Relaxed structures from a DFT study of a Si dangling bond (backed by two Si and one O) near the interface of Al2O3 on Si(001)

They can include metastable forms and reference structures, such as a clean host or a free molecule. Learned potentials proposed many of the starting structures, and made any amorphous part.

A periodic cell (Al54H3O93Si104, charge +1), relaxed in r2SCAN:
254
Lattice="10.8885 0 0 0 10.8885 0 0.0498 0.3116 31.9149" pbc="T T T"
O 3.986 7.101 0.092
O 1.307 4.258 0.185
Si 8.332 2.585 0.541
Si 5.101 5.97 0.483
Si 5.978 10.421 0.484
Si 0.089 5.38 0.578
Si 7.702 8.747 0.621
Si 10.62 0.427 0.652
Si 3.007 8.268 0.717
Si 2.31 3.294 1.009
Si 6.844 1.323 1.829
Si 1.337 6.988 1.808
Si 6.772 6.978 1.848
Si 9.476 4.175 1.9
Si 4.152 4.314 1.904
Si 9.457 9.674 1.871
Si 1.343 1.453 2.009
Si 4.291 9.671 2.003
Si 5.495 2.803 3.152
Si 8.141 5.591 3.195
Si 10.886 8.32 3.192
Si 2.829 0.126 3.263
Si 8.176 0.12 3.338
Si 10.835 2.878 3.338
Si 2.653 5.622 3.261
Si 5.513 8.265 3.379
Si 4.125 1.531 4.611
Si 1.355 4.237 4.649
Si 6.809 4.202 4.559
Si 4.084 6.918 4.646
Si 9.522 6.954 4.572
Si 1.384 9.66 4.571
Si 9.528 1.474 4.686
Si 6.857 9.634 4.713
Si 0.045 0.119 5.979
Si 5.467 0.148 5.994
Si 2.743 2.867 5.977
Si 8.163 2.878 5.981
Si 5.455 5.544 5.962
Si 10.88 5.61 5.977
Si 2.717 8.298 5.968
Si 8.218 8.279 6.027
Si 1.387 1.491 7.342
Si 4.101 4.216 7.34
Si 9.534 4.232 7.341
Si 6.819 6.911 7.341
Si 4.09 9.658 7.332
Si 6.825 1.505 7.362
Si 1.371 6.952 7.351
Si 9.582 9.66 7.354
Si 2.734 0.121 8.704
Si 8.213 0.137 8.701
Si 5.456 2.873 8.705
Si 10.898 2.853 8.694
Si 2.75 5.582 8.694
Si 8.184 5.577 8.716
Si 0.034 8.317 8.72
Si 5.461 8.294 8.692
Si 4.101 1.492 10.038
Si 1.379 4.22 10.041
Si 6.845 9.655 10.046
Si 9.551 1.496 10.096
Si 6.829 4.216 10.075
Si 4.114 6.93 10.075
Si 9.545 6.969 10.056
Si 1.377 9.665 10.101
Si 5.503 0.167 11.373
Si 2.726 2.833 11.388
Si 8.159 2.847 11.45
Si 0.023 5.605 11.38
Si 5.518 5.601 11.449
Si 2.743 8.283 11.43
Si 8.193 8.309 11.444
Si 10.901 0.129 11.483
Si 4.144 4.163 12.696
Si 9.522 4.281 12.72
Si 4.166 9.676 12.682
Si 1.389 1.508 12.817
Si 6.814 1.471 12.846
Si 1.363 6.923 12.792
Si 6.887 6.956 12.863
Si 9.505 9.669 12.86
Si 2.807 5.507 14.013
Si 10.83 2.933 14.066
Si 5.514 8.414 14.111
Si 2.839 10.98 14.071
Si 5.432 2.851 14.173
Si 8.257 5.563 14.24
Si 10.861 8.266 14.181
Si 8.137 11.025 14.287
Si 4.133 6.963 15.264
Si 1.429 4.182 15.374
Si 1.419 9.668 15.383
Si 9.487 1.65 15.529
Si 6.807 4.187 15.544
Si 4.089 1.459 15.566
Si 9.584 6.93 15.701
Si 6.753 9.671 15.73
Si 0.444 0.598 16.434
Si 2.151 2.274 16.58
Si 2.662 8.132 16.625
Si 5.668 5.896 16.655
Si 0.51 5.797 16.773
Si 7.944 2.727 17.047
Si 7.959 8.089 17.043
Si 5.585 0.425 17.107
O 1.563 7.012 17.176
O 6.837 6.89 17.303
O 6.961 1.378 17.515
H 4.864 5.357 17.768
O 3.604 8.716 17.788
H 0.127 0.31 17.86
O 2.214 2.352 18.24
O 0.433 5.028 18.217
O 8.511 8.751 18.404
O 8.28 3.356 18.471
O 5.191 0.373 18.743
Al 1.632 0.857 19.296
Al 1.092 3.63 19.254
O 1.529 10.032 19.273
Al 7.035 0.894 19.414
Al 3.755 8.279 19.452
O 8.797 0.621 19.602
O 2.538 4.68 19.571
O 5.459 7.637 19.587
O 0.361 2.059 19.684
Al 1.193 6.055 19.749
O 5.464 4.705 19.823
O 7.95 5.632 19.854
Al 8.664 9.648 19.935
Al 6.288 6.178 20.015
O 2.276 7.481 20.003
Al 7.633 3.795 20.143
O 10.718 7.213 20.087
O 6.597 2.301 20.323
Al 0.884 8.788 20.35
O 6.922 10.178 20.329
Al 4.452 0.208 20.431
O 2.909 1.054 20.52
Al 9.846 1.616 20.628
Al 3.939 4.438 20.561
O 0.334 4.682 20.593
Al 9.146 6.651 20.697
O 4.302 9.4 20.715
O 10.198 9.641 20.799
Al 6.046 8.715 20.979
O 8.108 8.126 21.087
O 9.087 3.152 21.158
O 4.162 3.049 21.622
O 6.13 6.643 21.772
O 5.241 0.742 21.938
O 10.638 0.945 22.043
O 3.435 5.508 21.993
Al 2.853 1.913 22.068
Al 5.873 2.512 22.065
O 6.951 4.072 22.056
Al 10.455 4.456 22.145
O 1.41 9.225 22.106
O 9.108 5.71 22.228
O 1.563 3.114 22.396
Al 10.678 10.049 22.511
Al 4.678 6.483 22.741
O 6.247 9.15 22.746
O 7.388 1.684 22.914
Al 8.24 8.463 22.884
Al 6.695 10.944 22.912
Al 8.35 3.132 22.969
Al 2.199 4.66 22.967
O 0.744 5.618 23.06
Al 7.252 5.593 23.092
O 10.028 8.322 23.177
O 2.219 0.893 23.341
O 4.012 7.979 23.265
O 8.38 10.233 23.262
O 10.096 3.185 23.443
Al 2.458 8.786 23.406
Al 0.461 1.827 23.502
Al 0.048 7.01 23.946
O 5.308 2.75 23.964
O 5.515 5.592 23.981
O 7.69 7.165 23.951
O 10.793 10.83 24.245
O 7.984 4.366 24.309
Al 5.016 9.189 24.277
O 3.011 4.17 24.437
O 5.761 10.841 24.508
O 1.495 7.858 24.573
Al 4.777 4.227 24.698
O 3.229 9.758 24.748
Al 9.179 10.494 24.839
Al 2.18 0.463 25.091
Al 5.109 1.441 25.086
O 1.071 2.074 25.295
O 10.29 6.182 25.365
Al 8.908 5.084 25.587
Al 7.442 7.698 25.633
O 5.757 8.31 25.647
O 3.483 1.6 25.711
O 8.604 9.058 25.712
Al 2.343 3.178 25.847
O 8.608 0.617 26.202
Al 2.052 8.475 26.182
O 7.756 6.121 26.438
O 1.476 10.254 26.447
O 4.517 4.353 26.483
O 5.921 2.036 26.559
O 1.873 4.92 26.594
O 3.513 7.456 26.744
O 9.903 4.261 26.831
Al 0.307 5.786 26.928
Al 3.427 5.728 27.046
Al 7.398 1.389 27.175
O 0.852 7.556 27.189
Al 5.224 8.132 27.405
Al 8.27 9.776 27.366
O 2.747 2.896 27.741
Al 4.759 2.876 27.66
O 7.29 8.318 27.698
Al 0.449 10.903 27.735
Al 9.716 3.011 28.004
O 9.981 9.765 27.977
O 8.011 2.659 28.185
O 5.696 6.562 28.242
Al 7.653 6.615 28.156
O 7.086 10.911 28.223
O 10.705 1.582 28.342
O 4.706 9.44 28.373
O 9.483 6.906 28.508
Al 10.683 8.164 28.48
O 0.552 5.257 28.711
O 4.47 1.374 28.771
Al 1.951 4.222 28.823
O 3.356 5.306 28.834
O 5.63 3.792 28.945
Al 2.747 1.562 28.96
O 1.825 10.97 28.954
Al 5.484 10.767 29.102
O 7.992 5.243 29.28
Al 5.04 5.422 29.382
Al 7.31 3.656 29.512
Al 9.836 5.439 29.607
O 9.951 3.54 29.705
O 0.576 8.59 29.914
O 1.758 2.744 29.975
Al 10.928 2.122 30.176
Al 1.404 9.965 30.375
O 5.686 10.918 30.835
O 0.389 0.464 31.028
O 5.548 5.603 31.006
O 7.518 3.184 31.145
O 10.222 6.068 31.176
H 8.171 8.671 31.155
O 2.599 9.664 31.536
O 9.759 2.005 31.9

A periodic cell (Al54H3O93Si104, charge +1), relaxed in r2SCAN:
254
Lattice="10.8885 0 0 0 10.8885 0 0.0498 0.3116 31.9149" pbc="T T T"
O 4.051 7.12 0.065
Si 8.372 2.578 0.504
Si 0.168 5.43 0.482
Si 5.154 5.983 0.483
Si 6.025 10.429 0.463
Si 10.66 0.416 0.63
Si 7.751 8.764 0.589
Si 2.386 3.336 0.744
Si 3.072 8.299 0.664
Si 6.88 1.338 1.808
Si 9.59 4.158 1.823
Si 4.15 4.322 1.847
Si 1.399 7.011 1.756
Si 6.833 6.996 1.821
Si 1.385 1.557 1.899
Si 9.492 9.68 1.857
Si 4.334 9.696 1.974
Si 5.513 2.817 3.105
Si 8.227 5.592 3.12
Si 2.859 0.187 3.179
Si 2.667 5.62 3.217
Si 0.036 8.321 3.151
Si 8.207 0.127 3.316
Si 10.885 2.879 3.309
Si 5.554 8.277 3.346
Si 6.861 4.217 4.49
Si 9.569 6.954 4.536
Si 1.425 9.694 4.501
Si 4.157 1.545 4.573
Si 1.39 4.24 4.621
Si 4.12 6.923 4.596
Si 9.565 1.481 4.653
Si 6.89 9.641 4.687
Si 0.082 0.124 5.94
Si 2.781 2.876 5.948
Si 8.193 2.888 5.938
Si 5.501 5.552 5.91
Si 2.749 8.319 5.911
Si 5.495 0.157 5.96
Si 0.027 5.615 5.952
Si 8.256 8.281 5.99
Si 1.42 1.497 7.308
Si 6.855 1.516 7.326
Si 4.145 4.226 7.301
Si 9.562 4.237 7.308
Si 6.853 6.918 7.306
Si 1.409 6.971 7.308
Si 4.121 9.663 7.296
Si 9.618 9.664 7.317
Si 2.762 0.124 8.675
Si 8.243 0.143 8.666
Si 0.038 2.857 8.663
Si 5.488 2.879 8.677
Si 2.789 5.596 8.654
Si 8.211 5.582 8.688
Si 0.066 8.324 8.691
Si 5.492 8.3 8.659
Si 4.129 1.497 10.009
Si 1.412 4.23 10.003
Si 4.145 6.938 10.048
Si 9.575 6.974 10.027
Si 6.875 9.663 10.015
Si 9.578 1.501 10.068
Si 6.856 4.222 10.051
Si 1.406 9.671 10.076
Si 5.53 0.171 11.349
Si 2.753 2.84 11.362
Si 8.184 2.85 11.428
Si 0.052 5.607 11.352
Si 5.543 5.606 11.428
Si 2.772 8.289 11.409
Si 8.22 8.315 11.42
Si 0.037 0.135 11.46
Si 4.168 4.167 12.68
Si 9.547 4.286 12.696
Si 4.191 9.683 12.664
Si 1.41 1.517 12.793
Si 6.835 1.477 12.827
Si 1.387 6.927 12.769
Si 6.911 6.961 12.842
Si 9.527 9.676 12.839
Si 2.826 5.509 14.001
Si 10.847 2.933 14.051
Si 5.537 8.417 14.099
Si 2.863 10.992 14.054
Si 5.454 2.855 14.167
Si 8.279 5.566 14.222
Si 10.885 8.27 14.159
Si 8.152 0.14 14.271
Si 4.157 6.962 15.252
Si 1.444 4.182 15.36
Si 1.444 9.673 15.359
Si 9.498 1.651 15.516
Si 6.836 4.188 15.537
Si 4.099 1.47 15.564
Si 9.601 6.939 15.679
Si 6.766 9.683 15.72
Si 0.455 0.593 16.416
Si 2.152 2.276 16.581
Si 2.683 8.136 16.613
Si 5.691 5.896 16.651
Si 0.523 5.802 16.756
Si 7.976 8.098 17.03
Si 5.589 0.435 17.116
Si 7.96 2.72 17.06
O 1.576 7.019 17.134
O 6.854 6.902 17.276
O 6.964 1.382 17.517
H 0.129 0.291 17.836
H 4.902 5.348 17.77
O 3.611 8.707 17.791
O 2.188 2.353 18.238
O 0.44 5.038 18.196
O 8.525 8.755 18.389
O 8.308 3.343 18.483
O 5.184 0.382 18.746
Al 1.614 0.853 19.301
Al 1.034 3.63 19.267
O 1.507 10.029 19.27
Al 7.022 0.882 19.438
Al 3.749 8.257 19.457
O 8.782 0.604 19.61
O 2.476 4.66 19.633
O 5.45 7.608 19.606
O 0.336 2.044 19.687
O 5.387 4.708 19.838
Al 1.16 6.048 19.776
O 7.925 5.597 19.88
Al 8.652 9.621 19.941
O 2.258 7.472 19.994
Al 6.261 6.141 20.065
O 10.698 7.214 20.1
Al 7.668 3.765 20.175
O 6.591 2.303 20.331
O 6.912 10.149 20.315
Al 4.427 0.21 20.446
Al 0.867 8.785 20.357
O 2.882 1.054 20.531
Al 9.833 1.581 20.648
Al 3.89 4.425 20.608
O 0.22 4.694 20.561
Al 9.145 6.6 20.729
O 4.288 9.397 20.702
O 10.181 9.633 20.804
Al 6.029 8.703 20.982
O 8.099 8.093 21.092
O 9.088 3.114 21.193
O 4.129 3.027 21.657
O 6.119 6.617 21.806
O 5.25 0.729 21.934
O 3.414 5.496 22.036
O 10.621 0.92 22.059
Al 2.767 1.939 22.068
Al 5.855 2.508 22.095
O 6.945 4.057 22.076
O 1.387 9.21 22.116
Al 10.482 4.399 22.173
O 9.104 5.669 22.265
O 1.496 3.168 22.354
Al 10.644 10.024 22.525
O 6.225 9.137 22.745
Al 4.668 6.459 22.776
O 7.381 1.668 22.93
Al 8.219 8.434 22.893
Al 6.685 10.93 22.916
Al 8.337 3.12 23.006
Al 2.19 4.649 23.024
O 0.735 5.608 23.072
Al 7.234 5.571 23.128
O 10.008 8.299 23.185
O 8.365 10.21 23.244
O 2.14 0.927 23.345
O 3.994 7.958 23.263
Al 2.439 8.757 23.41
O 10.078 3.146 23.492
Al 0.397 1.757 23.572
O 5.33 2.76 23.995
O 5.499 5.567 24.013
Al 10.911 6.987 23.96
O 7.661 7.154 23.979
O 7.968 4.351 24.35
Al 4.988 9.188 24.27
O 10.735 10.823 24.259
O 2.999 4.083 24.459
O 5.777 10.828 24.519
O 1.477 7.841 24.588
O 3.229 9.779 24.68
Al 4.753 4.218 24.76
Al 9.119 10.497 24.84
Al 2.2 0.437 25.089
Al 5.117 1.432 25.093
O 1.036 2.014 25.364
O 10.256 6.174 25.377
Al 8.871 5.103 25.624
O 3.485 1.549 25.665
Al 7.379 7.702 25.659
O 5.678 8.283 25.654
O 8.544 9.066 25.711
Al 2.297 3.149 25.914
O 8.57 0.632 26.199
Al 1.987 8.411 26.222
O 1.47 10.2 26.433
O 4.493 4.404 26.542
O 1.806 4.927 26.513
O 7.713 6.128 26.471
O 5.89 2.05 26.585
O 3.432 7.4 26.833
O 9.878 4.317 26.907
Al 0.3 5.748 26.94
Al 7.371 1.403 27.189
Al 3.289 5.649 27.153
O 0.763 7.532 27.199
Al 5.139 8.11 27.417
Al 8.23 9.781 27.367
O 2.806 2.853 27.682
Al 4.696 2.876 27.676
O 7.228 8.33 27.68
Al 0.436 10.909 27.692
Al 9.717 3.025 28.032
O 9.956 9.778 27.969
O 8.012 2.662 28.207
Al 7.585 6.639 28.184
O 7.059 10.917 28.226
O 5.656 6.578 28.309
O 10.666 1.568 28.352
O 4.659 9.438 28.381
Al 10.633 8.176 28.495
O 9.375 6.985 28.599
O 4.46 1.374 28.831
O 0.534 5.387 28.813
Al 2.729 1.618 28.916
O 1.808 11.011 28.916
O 5.589 3.79 28.965
O 3.276 5.293 29.009
Al 5.451 10.766 29.096
O 7.956 5.23 29.277
Al 5.013 5.411 29.419
Al 7.263 3.65 29.504
Al 1.794 4.525 29.644
Al 9.754 5.49 29.606
O 10.008 3.564 29.724
O 0.61 8.585 29.891
O 1.747 2.724 30.039
Al 10.905 2.064 30.149
Al 1.448 9.968 30.317
O 5.723 10.895 30.825
O 0.406 0.424 31.012
O 5.59 5.576 31.026
O 7.536 3.181 31.131
H 8.219 8.693 31.124
O 10.163 6.12 31.183
O 2.656 9.671 31.472
O 1.544 4.733 31.659
O 9.763 1.96 31.853

A periodic cell (Al54H3O93Si104, net moment 1 μB), relaxed in r2SCAN:
254
Lattice="10.8885 0 0 0 10.8885 0 0.0498 0.3116 31.9149" pbc="T T T"
O 4.07 7.116 0.073
Si 8.387 2.577 0.515
Si 0.229 5.388 0.475
Si 5.149 5.955 0.512
Si 6.036 10.431 0.475
Si 10.704 0.434 0.648
Si 2.56 3.227 0.56
Si 7.767 8.772 0.612
Si 3.084 8.29 0.668
Si 6.884 1.348 1.818
Si 9.618 4.156 1.825
Si 1.423 6.996 1.77
Si 6.838 6.996 1.825
Si 1.427 1.608 1.882
Si 4.109 4.349 1.893
Si 9.513 9.701 1.866
Si 4.338 9.701 1.978
Si 5.514 2.847 3.1
Si 8.249 5.598 3.116
Si 0.054 8.324 3.148
Si 2.859 0.205 3.17
Si 8.221 0.144 3.325
Si 0.026 2.869 3.304
Si 2.716 5.653 3.26
Si 5.561 8.284 3.353
Si 6.871 4.231 4.49
Si 9.581 6.965 4.537
Si 1.438 9.708 4.502
Si 4.168 1.557 4.567
Si 1.401 4.259 4.619
Si 4.122 6.962 4.632
Si 9.577 1.508 4.659
Si 6.897 9.655 4.688
Si 0.089 0.138 5.937
Si 2.788 2.89 5.944
Si 8.199 2.904 5.945
Si 5.513 5.571 5.913
Si 2.764 8.355 5.935
Si 5.502 0.174 5.962
Si 0.04 5.625 5.952
Si 8.264 8.293 5.989
Si 1.429 1.511 7.309
Si 6.862 1.534 7.329
Si 4.155 4.24 7.299
Si 9.57 4.255 7.312
Si 6.863 6.932 7.31
Si 1.416 6.987 7.311
Si 4.127 9.694 7.314
Si 9.626 9.678 7.318
Si 2.769 0.149 8.687
Si 8.25 0.156 8.665
Si 0.045 2.872 8.662
Si 5.493 2.894 8.68
Si 2.796 5.609 8.653
Si 8.221 5.598 8.693
Si 0.073 8.336 8.692
Si 5.499 8.316 8.662
Si 4.135 1.519 10.019
Si 1.419 4.244 10.004
Si 4.151 6.951 10.049
Si 9.582 6.99 10.033
Si 6.882 9.677 10.018
Si 9.585 1.515 10.068
Si 6.863 4.237 10.053
Si 1.411 9.685 10.078
Si 5.535 0.184 11.351
Si 2.757 2.859 11.368
Si 8.189 2.863 11.428
Si 0.058 5.62 11.353
Si 5.548 5.619 11.428
Si 2.776 8.302 11.408
Si 8.225 8.328 11.422
Si 0.041 0.147 11.46
Si 4.174 4.183 12.685
Si 9.553 4.297 12.697
Si 4.196 9.694 12.666
Si 1.415 1.529 12.795
Si 6.84 1.489 12.829
Si 1.394 6.938 12.77
Si 6.915 6.973 12.844
Si 9.532 9.688 12.841
Si 2.831 5.523 14.002
Si 10.85 2.944 14.05
Si 5.539 8.426 14.098
Si 2.866 11.002 14.053
Si 5.459 2.866 14.167
Si 8.282 5.575 14.221
Si 10.889 8.281 14.158
Si 8.156 0.15 14.271
Si 4.161 6.974 15.257
Si 1.448 4.194 15.359
Si 1.449 9.681 15.36
Si 9.503 1.661 15.518
Si 6.841 4.196 15.541
Si 4.103 1.481 15.566
Si 9.605 6.949 15.678
Si 6.769 9.69 15.72
Si 0.463 0.604 16.409
Si 2.155 2.289 16.578
Si 5.695 5.903 16.649
Si 2.684 8.143 16.614
Si 0.525 5.811 16.751
Si 7.978 8.104 17.026
Si 5.59 0.438 17.111
Si 7.963 2.723 17.06
O 1.578 7.025 17.14
O 6.858 6.909 17.281
O 6.965 1.386 17.52
H 0.142 0.309 17.834
H 4.907 5.354 17.77
O 3.606 8.714 17.798
O 2.176 2.36 18.238
O 0.438 5.044 18.193
O 8.525 8.755 18.389
O 8.314 3.338 18.488
O 5.184 0.384 18.746
Al 1.605 0.853 19.292
Al 1.022 3.631 19.264
O 1.495 10.028 19.276
Al 7.017 0.879 19.434
Al 3.741 8.254 19.459
O 8.776 0.599 19.61
O 2.462 4.657 19.642
O 5.44 7.6 19.612
O 0.33 2.043 19.693
O 5.372 4.704 19.84
Al 1.149 6.048 19.77
O 7.918 5.589 19.883
Al 8.646 9.615 19.941
O 2.249 7.469 19.997
Al 6.253 6.132 20.067
O 10.689 7.214 20.1
Al 7.67 3.757 20.177
O 6.588 2.3 20.33
O 6.908 10.144 20.315
Al 4.42 0.21 20.443
Al 0.858 8.782 20.36
O 2.874 1.053 20.524
Al 9.826 1.574 20.649
Al 3.878 4.419 20.612
O 0.196 4.698 20.551
Al 9.141 6.589 20.732
O 4.282 9.397 20.7
O 10.172 9.627 20.808
Al 6.023 8.7 20.98
O 8.092 8.083 21.093
O 9.085 3.106 21.196
O 4.119 3.019 21.659
O 6.117 6.605 21.808
O 5.248 0.723 21.929
O 3.41 5.492 22.037
O 10.603 0.911 22.063
Al 2.744 1.941 22.06
Al 5.848 2.502 22.097
O 6.942 4.049 22.076
O 1.375 9.2 22.119
Al 10.486 4.387 22.172
O 1.483 3.182 22.332
O 9.1 5.658 22.268
Al 10.628 10.013 22.528
O 6.216 9.128 22.742
Al 4.666 6.45 22.778
O 7.379 1.659 22.925
Al 8.208 8.421 22.896
Al 6.68 10.922 22.911
Al 8.333 3.114 23.007
Al 2.187 4.648 23.025
O 0.731 5.605 23.07
Al 7.229 5.561 23.131
O 9.998 8.287 23.188
O 8.359 10.199 23.238
O 2.11 0.928 23.332
O 3.986 7.947 23.26
Al 2.431 8.744 23.409
O 10.073 3.137 23.495
Al 0.374 1.737 23.583
O 5.334 2.755 23.994
O 5.495 5.556 24.013
Al 10.901 6.976 23.966
O 7.649 7.144 23.985
Al 4.978 9.183 24.267
O 10.717 10.813 24.262
O 7.961 4.341 24.35
O 2.997 4.068 24.452
O 5.777 10.819 24.514
O 1.47 7.832 24.591
O 3.224 9.784 24.652
Al 4.75 4.209 24.765
Al 9.098 10.49 24.842
Al 2.19 0.422 25.079
Al 5.113 1.423 25.088
O 1.025 1.999 25.362
O 10.246 6.158 25.377
O 3.476 1.532 25.627
Al 8.859 5.091 25.63
Al 7.361 7.692 25.669
O 5.657 8.271 25.652
O 8.523 9.059 25.706
Al 2.294 3.13 25.906
O 8.546 0.63 26.189
Al 1.963 8.389 26.236
O 1.461 10.182 26.427
O 4.496 4.405 26.541
O 1.799 4.911 26.504
O 7.701 6.116 26.478
O 5.873 2.038 26.584
O 3.413 7.387 26.84
O 9.867 4.295 26.898
Al 0.291 5.721 26.945
Al 7.356 1.395 27.194
Al 3.278 5.63 27.164
O 0.736 7.512 27.196
Al 5.122 8.099 27.424
Al 8.214 9.769 27.368
O 2.828 2.825 27.647
Al 4.697 2.873 27.687
O 7.21 8.316 27.668
Al 0.428 10.893 27.699
Al 9.696 3.013 28.035
O 9.941 9.762 27.954
O 7.987 2.66 28.204
Al 7.568 6.628 28.196
O 7.048 10.905 28.225
O 10.623 1.541 28.349
O 5.639 6.571 28.322
O 4.652 9.436 28.378
Al 10.617 8.164 28.498
O 9.351 6.986 28.622
O 4.453 1.369 28.842
O 0.515 5.379 28.805
Al 2.717 1.623 28.911
O 1.805 11.007 28.905
O 5.583 3.79 28.97
O 3.259 5.277 29.008
Al 5.439 10.761 29.111
O 7.944 5.225 29.287
Al 4.994 5.404 29.442
Al 7.255 3.645 29.521
Al 9.744 5.484 29.624
O 9.978 3.558 29.718
Al 1.767 4.54 29.686
O 0.615 8.595 29.868
O 1.689 2.724 29.961
Al 10.878 2.055 30.151
Al 1.454 9.97 30.32
O 5.737 10.885 30.831
O 0.416 0.421 31.015
O 5.585 5.563 31.041
O 7.545 3.17 31.139
H 8.235 8.706 31.144
O 10.203 6.102 31.19
O 2.669 9.65 31.46
O 1.569 4.722 31.614
O 9.78 1.961 31.852
